Relaxed structures: Fm-3m Pt(110) on F-43m LiZnN(110)

3 cells of Pt(110) on 2 of LiZnN(110), with [1-1-2] along [001]; the film is strained by +0.8% and +0.8% in the plane and −0.8% along its normal. The learned potential PET-MAD placed the film on the substrate, for up to three pairs of terminations. DFT then relaxed up to 6 Å on each side of the interface, with the rest of the substrate held and the rest of the film rigid, and the same atoms of each slab alone.

The interface (Li26N26Pt27Zn26), relaxed in r2SCAN+rVV10:
105
Lattice="0 4.8597 0 -6.8727 0 0 0 0 48" pbc="T T F"
Li -3.439 0.002 7.152
Li -0.003 0.002 7.152
N -5.152 3.62 7.509
N -1.715 3.62 7.509
Zn -3.436 2.649 7.667
Zn 0 2.649 7.667
N -3.436 1.208 9.132
N 0 1.208 9.132
Zn -5.156 4.84 9.108
Zn -1.719 4.84 9.108
Li -5.154 2.38 9.246
Li -1.718 2.38 9.246
Li -3.437 0.005 10.865
Li -0.001 0.005 10.865
Zn -6.872 2.446 10.905
Zn -3.436 2.446 10.905
N -5.154 3.646 10.895
N -1.717 3.646 10.895
Zn -5.154 0 12.591
Zn -1.718 0 12.591
N -3.436 1.215 12.591
N 0 1.215 12.591
Li -5.154 2.43 12.591
Li -1.718 2.43 12.591
Li -3.436 0 14.309
Li 0 0 14.309
Zn -3.436 2.43 14.309
Zn 0 2.43 14.309
N -5.154 3.645 14.309
N -1.718 3.645 14.309
Zn -5.154 0 16.028
Zn -1.718 0 16.028
N -3.436 1.215 16.028
N 0 1.215 16.028
Li -5.154 2.43 16.028
Li -1.718 2.43 16.028
Li -3.436 0 17.746
Li 0 0 17.746
Zn -3.436 2.43 17.746
Zn 0 2.43 17.746
N -5.154 3.645 17.746
N -1.718 3.645 17.746
Zn -5.154 0 19.464
Zn -1.718 0 19.464
N -3.436 1.215 19.464
N 0 1.215 19.464
Li -5.154 2.43 19.464
Li -1.718 2.43 19.464
Li -3.436 0 21.182
Li 0 0 21.182
Zn -3.436 2.43 21.182
Zn 0 2.43 21.182
N -5.154 3.645 21.182
N -1.718 3.645 21.182
Zn -5.154 0 22.9
Zn -1.718 0 22.9
N -3.436 1.215 22.9
N 0 1.215 22.9
Li -5.154 2.43 22.9
Li -1.718 2.43 22.9
Li -0.028 0.031 24.608
Zn -3.446 2.429 24.579
Zn -0.001 2.464 24.601
N -5.151 3.649 24.613
N -1.716 3.651 24.614
Li -3.39 4.85 24.675
Li -1.804 2.455 26.244
Zn -5.202 0.002 26.323
N -3.431 1.18 26.323
N -6.852 1.254 26.307
Li -5.115 2.392 26.293
Zn -1.618 0.069 26.46
Zn -0.091 2.632 27.818
N -5.115 3.549 27.937
Zn -3.434 2.37 28.04
N -1.789 3.6 27.967
Li -3.432 4.714 28.112
Li -5.943 0.341 28.732
Pt -1.276 4.291 29.877
Pt -5.677 2.844 29.954
Pt -3.479 1.144 30.183
Pt -1.146 1.922 31.21
Pt -5.771 0.357 31.305
Pt -3.449 3.57 31.365
Pt -1.149 4.381 32.642
Pt -5.734 2.759 32.678
Pt -3.432 1.138 32.827
Pt -5.747 0.308 34.092
Pt -1.113 1.962 34.063
Pt -3.422 3.568 34.116
Pt -3.427 1.136 35.492
Pt -5.718 2.756 35.492
Pt -1.136 4.376 35.492
Pt -5.716 0.327 36.842
Pt -1.134 1.947 36.842
Pt -3.425 3.567 36.842
Pt -3.422 1.138 38.207
Pt -5.713 2.758 38.207
Pt -1.131 4.378 38.207
Pt -5.708 0.33 39.709
Pt -1.126 1.95 39.709
Pt -3.417 3.57 39.709
Pt -3.413 1.14 40.858
Pt -5.704 2.76 40.858
Pt -1.123 4.38 40.858

The strained slab of Fm-3m Pt(110) alone (Pt27), relaxed in r2SCAN+rVV10:
27
Lattice="0 4.8597 0 -6.8727 0 0 0 0 24" pbc="T T F"
Pt -3.422 1.144 6.657
Pt -5.713 2.764 6.657
Pt -1.131 4.384 6.657
Pt -5.715 0.335 7.768
Pt -1.133 1.955 7.768
Pt -3.424 3.575 7.768
Pt -3.432 1.147 9.306
Pt -5.723 2.767 9.306
Pt -1.141 4.387 9.306
Pt -5.725 0.337 10.611
Pt -1.143 1.957 10.611
Pt -3.434 3.577 10.611
Pt -3.434 1.148 12.007
Pt -5.724 2.768 12.007
Pt -1.143 4.388 12.007
Pt -5.722 0.338 13.357
Pt -1.141 1.958 13.357
Pt -3.432 3.578 13.357
Pt -3.428 1.15 14.722
Pt -5.719 2.77 14.722
Pt -1.137 4.39 14.722
Pt -5.714 0.341 16.224
Pt -1.133 1.961 16.224
Pt -3.423 3.581 16.224
Pt -3.42 1.152 17.372
Pt -5.711 2.772 17.372
Pt -1.129 4.392 17.372
